Relaxed structures: Fm-3m Mg2Ge(110) on F-43m InAs(110)

1 cell of Mg2Ge(110) on 1 of InAs(110), with [1-10] along [1-10]; the film is strained by −4.0% and −4.0% in the plane and +2.0% along its normal. The learned potential PET-MAD placed the film on the substrate, for up to three pairs of terminations. DFT then relaxed up to 6 Å on each side of the interface, with the rest of the substrate held and the rest of the film rigid, and the same atoms of each slab alone.

The interface (11 As, 10 Ge, 11 In and 20 Mg atoms), relaxed in r2SCAN+rVV10:
52
Lattice="4.3047 0 0 0 6.0877 0 0 0 60.48" pbc="T T F"
As 2.158 1.722 7.931
In 0.003 0.433 8.664
In 2.162 3.034 10.243
As 0.009 4.554 10.365
In 0.003 0.021 12.517
As 2.156 1.553 12.458
In 2.152 3.044 14.634
As 0 4.566 14.634
In 0 0 16.787
As 2.152 1.522 16.787
In 2.152 3.044 18.939
As 0 4.566 18.939
In 0 0 21.091
As 2.152 1.522 21.091
In 2.152 3.044 23.244
As 0 4.566 23.244
In 4.301 0.009 25.383
As 2.148 1.525 25.399
In 2.146 3.068 27.533
As 4.298 4.574 27.526
In 4.295 0.025 29.652
As 2.143 1.596 29.725
Mg 2.142 3.257 31.795
Ge 4.294 4.787 31.987
Mg 2.142 0.214 32.092
Ge 2.141 1.837 34.235
Mg 4.293 3.351 34.24
Mg 4.294 0.286 34.264
Mg 2.141 0.317 36.531
Mg 2.141 3.324 36.527
Ge 4.293 4.861 36.534
Mg 4.294 0.281 38.817
Ge 2.141 1.821 38.817
Mg 4.293 3.361 38.817
Mg 2.14 0.317 41.103
Mg 2.142 3.325 41.104
Ge 4.293 4.865 41.104
Mg 4.294 0.281 43.391
Ge 2.141 1.821 43.39
Mg 4.293 3.361 43.39
Mg 2.14 0.317 45.677
Mg 2.142 3.325 45.677
Ge 4.293 4.865 45.677
Mg 4.294 0.281 47.964
Ge 2.141 1.821 47.964
Mg 4.293 3.361 47.964
Mg 2.144 0.341 50.277
Mg 2.143 3.3 50.276
Ge 4.294 4.864 50.291
Mg 4.295 0.372 52.489
Mg 4.295 3.272 52.487
Ge 2.144 1.823 52.588

The strained slab of Fm-3m Mg2Ge(110) alone (10 Ge and 20 Mg atoms), relaxed in r2SCAN+rVV10:
30
Lattice="4.3047 0 0 0 6.0877 0 0 0 34.56" pbc="T T F"
Ge 4.292 4.858 6.915
Mg 2.139 0.221 7.037
Mg 2.139 3.407 7.036
Ge 2.139 1.814 9.234
Mg 4.292 0.247 9.254
Mg 4.292 3.381 9.254
Mg 2.139 0.304 11.556
Mg 2.139 3.324 11.556
Ge 4.291 4.858 11.574
Mg 4.291 0.274 13.843
Ge 2.138 1.814 13.843
Mg 4.29 3.354 13.843
Mg 2.137 0.31 16.129
Mg 2.139 3.318 16.13
Ge 4.29 4.858 16.13
Mg 4.291 0.274 18.417
Ge 2.138 1.814 18.416
Mg 4.29 3.354 18.416
Mg 2.137 0.31 20.703
Mg 2.139 3.318 20.703
Ge 4.29 4.858 20.703
Mg 4.291 0.274 22.99
Ge 2.138 1.814 22.99
Mg 4.29 3.354 22.99
Mg 2.141 0.335 25.303
Mg 2.14 3.294 25.302
Ge 4.291 4.858 25.317
Mg 4.292 0.365 27.515
Mg 4.292 3.266 27.513
Ge 2.141 1.816 27.614
